Relaxed structures from a DFT study of a free-standing (001) film of 6 cation layers cut from tetragonal (P42/nmc) HfO2; indexed on a 3.6 × 3.6 × 5.2 Å cell, with 1 × (3 O replaced by 2 N) on each face per 25 Å² cell

They can include metastable forms, forms that only their symmetry keeps from distorting, and reference structures, such as a clean host or a free molecule. Many lattices were held, and may come from another functional. Learned potentials proposed many of the starting structures, and made any amorphous part.

A film (12 Hf, 4 N and 18 O atoms), relaxed in r2SCAN+rVV10:
34
Lattice="5.0421 0 0 0 5.0421 0 0 0 29.1" pbc="T T F"
O 1.893 3.924 6.985
O 4.451 1.392 7.585
Hf 3.077 0.026 8.136
Hf 0.749 2.778 8.165
N 1.907 1.381 9.274
N 4.438 3.932 9.33
O 1.979 3.903 9.483
Hf 0.71 0.081 10.475
Hf 2.959 2.695 10.736
O 4.542 1.521 11.179
O 1.467 3.786 11.881
O 1.907 1.266 12.078
O 3.914 3.682 12.408
Hf 0.347 2.345 13.01
Hf 2.568 4.837 13.442
O 4.102 1.079 13.926
O 1.019 3.763 14.428
O 1.468 1.277 14.672
O 3.428 3.96 15.174
Hf 4.962 0.202 15.658
Hf 2.141 2.695 16.09
O 3.616 1.357 16.692
O 0.581 3.773 17.022
O 1.02 1.253 17.219
O 2.988 3.518 17.922
Hf 4.571 2.345 18.364
Hf 1.778 4.958 18.625
O 0.508 1.136 19.617
N 3.092 1.106 19.771
N 0.582 3.659 19.826
Hf 1.74 2.261 20.935
Hf 4.453 5.013 20.964
O 3.08 3.646 21.515
O 0.596 1.114 22.115

A film (12 Hf, 4 N and 18 O atoms), relaxed in r2SCAN+rVV10:
34
Lattice="5.0421 0 0 0 5.0421 0 0 0 29" pbc="T T F"
O 1.226 3.777 6.991
O 3.762 1.298 7.601
Hf 2.413 4.938 8.133
Hf 0.091 2.652 8.182
N 1.285 1.262 9.263
N 3.762 3.836 9.34
O 1.258 3.813 9.503
Hf 2.402 2.496 10.529
Hf 0.063 4.904 10.691
O 4.097 1.595 11.186
O 1.334 3.613 11.916
O 1.387 1.091 12.021
O 3.933 4.084 12.337
Hf 5.031 2.327 13.004
Hf 2.322 4.843 13.382
O 3.34 1.613 13.897
O 0.93 3.587 14.422
O 0.93 1.066 14.578
O 3.34 4.134 15.102
Hf 2.322 2.322 15.618
Hf 5.031 4.848 15.996
O 3.933 1.563 16.663
O 1.388 3.612 16.979
O 1.334 1.092 17.084
O 4.098 4.116 17.814
Hf 0.064 2.384 18.308
Hf 2.403 5.017 18.471
O 1.259 1.293 19.497
N 3.763 1.315 19.66
N 1.286 3.784 19.737
Hf 0.092 0.132 20.818
Hf 2.414 2.418 20.867
O 3.764 3.82 21.399
O 1.228 1.257 22.009

A film (12 Hf, 4 N and 18 O atoms), relaxed in r2SCAN+rVV10:
34
Lattice="5.0421 0 0 0 5.0421 0 0 0 29.3" pbc="T T F"
O 3.691 4.057 6.989
Hf 2.292 4.803 8.169
Hf 4.302 2.691 8.326
N 2.567 1.672 8.413
O 0.752 3.931 9.153
O 0.245 1.42 9.634
N 3.305 3.87 9.702
Hf 1.864 2.431 10.423
Hf 4.674 4.951 10.864
O 3.117 1.178 11.355
O 1.15 3.847 11.807
O 0.731 1.345 12.194
O 3.769 4.037 12.542
Hf 2.268 0.286 13.12
Hf 0.024 2.813 13.495
O 3.574 1.516 14.06
O 1.518 3.89 14.45
O 1.172 1.349 14.803
O 4.1 3.787 15.186
Hf 2.699 2.412 15.784
Hf 0.373 4.964 16.127
O 4.246 1.525 16.778
O 1.689 3.677 17.05
O 1.691 1.155 17.433
O 4.356 4.162 17.878
Hf 0.364 2.437 18.392
Hf 2.813 0.02 18.785
O 3.785 1.773 19.426
N 1.436 3.716 19.655
O 1.32 1.223 20.125
N 3.671 4.442 20.825
Hf 2.643 2.678 20.93
Hf 0.532 4.717 21.171
O 1.313 3.285 22.311

A film (12 Hf, 4 N and 18 O atoms), relaxed in r2SCAN+rVV10:
34
Lattice="5.0421 0 0 0 5.0421 0 0 0 29.3" pbc="T T F"
O 1.077 1.295 7.009
Hf 4.924 2.185 8.302
Hf 2.018 0.145 8.361
O 0.394 4.024 8.615
N 3.475 1.193 9.193
O 3.071 3.707 9.478
N 0.967 1.239 9.73
Hf 4.543 4.863 10.47
Hf 2.403 2.296 10.842
O 0.874 3.61 11.351
O 3.885 1.23 11.868
O 3.512 3.78 12.114
O 1.401 1.312 12.49
Hf 0.027 2.728 13.093
Hf 2.741 0.179 13.474
O 1.604 3.578 14.063
O 4.09 1.464 14.448
O 4.062 3.987 14.722
O 1.687 0.984 15.179
Hf 2.699 2.728 15.727
Hf 0.045 0.21 16.07
O 1.06 3.486 16.678
O 3.722 1.46 17.021
O 3.671 3.976 17.319
O 1.018 0.919 17.87
Hf 5.008 2.73 18.351
Hf 2.659 0.058 18.698
O 1.593 3.389 19.386
N 3.94 1.438 19.608
N 4.063 3.943 20.087
O 1.687 0.8 20.666
Hf 2.83 2.558 20.85
Hf 4.867 0.423 21.064
O 3.917 1.647 22.291

A film (12 Hf, 4 N and 18 O atoms), relaxed in r2SCAN+rVV10:
34
Lattice="5.0421 0 0 0 5.0421 0 0 0 29.2" pbc="T T F"
O 3.682 3.874 7.001
Hf 2.792 0.028 8.293
Hf 4.831 2.934 8.356
O 0.955 4.557 8.613
N 3.78 1.478 9.188
O 1.262 1.884 9.482
N 3.738 3.988 9.721
Hf 0.113 0.409 10.472
Hf 2.68 2.551 10.834
O 1.371 4.085 11.355
O 3.755 1.082 11.865
O 1.206 1.446 12.124
O 3.675 3.566 12.456
Hf 2.269 4.929 13.093
Hf 4.806 2.25 13.47
O 1.381 3.385 14.077
O 3.528 0.903 14.445
O 1.011 0.916 14.732
O 3.901 3.371 15.102
Hf 2.292 2.237 15.726
Hf 4.793 4.93 16.059
O 1.139 3.552 16.726
O 3.727 1.409 17.02
O 1.227 1.07 17.366
O 3.865 4.064 17.78
Hf 0.121 2.55 18.324
Hf 2.64 0.311 18.741
N 1.19 3.925 19.49
O 3.655 1.926 19.555
O 1.148 1.429 20.019
N 3.411 4.642 20.737
Hf 2.375 2.923 20.851
Hf 0.269 4.941 21.016
O 1.026 3.548 22.199
